Relaxed structures: LaScTe3

Sheets with different numbers of (0001) layers were taken from layered LaScTe3, stacked as in the bulk. Indices refer to the conventional cell of the ordered crystal (P3m1). Each sheet stands free in vacuum, and its atoms and in-plane lattice relaxed.

A sheet of LaScTe3 (P3m1), 1 layer, unstable to distortion according to a learned potential, relaxed in PBE+D3(BJ) (VASP):
5
Lattice="4.5514 0 0 -2.2757 3.9416 0 0 0 20.3425" pbc="T T F"
Te 2.276 1.314 6.476
La 0 2.628 8.108
Te 0 0 10.121
Sc 0 0 12.794
Te 0 2.628 13.902

A sheet of LaScTe3 (P3m1), 2 layers, relaxed in PBE+D3(BJ) (VASP):
10
Lattice="4.551 0 0 -2.2755 3.9413 0 0 0 30.8312" pbc="T T F"
Te 2.276 1.314 6.421
La 0 2.628 8.061
Te 0 0 10.063
Sc 0 0 12.742
Te 0 2.628 13.831
Te 2.276 1.314 17.03
La 0 2.628 18.662
Te 0 0 20.658
Sc 0 0 23.339
Te 0 2.628 24.44

A sheet of LaScTe3 (P3m1), 3 layers, relaxed in PBE+D3(BJ) (VASP):
15
Lattice="4.5507 0 0 -2.2754 3.941 0 0 0 41.32" pbc="T T F"
Te 2.275 1.314 6.379
La 0 2.627 8.03
Te 0 0 10.022
Sc 0 0 12.712
Te 0 2.627 13.789
Te 2.275 1.314 16.975
La 0 2.627 18.62
Te 0 0 20.6
Sc 0 0 23.288
Te 0 2.627 24.363
Te 2.275 1.314 27.551
La 0 2.627 29.196
Te 0 0 31.178
Sc 0 0 33.87
Te 0 2.627 34.962
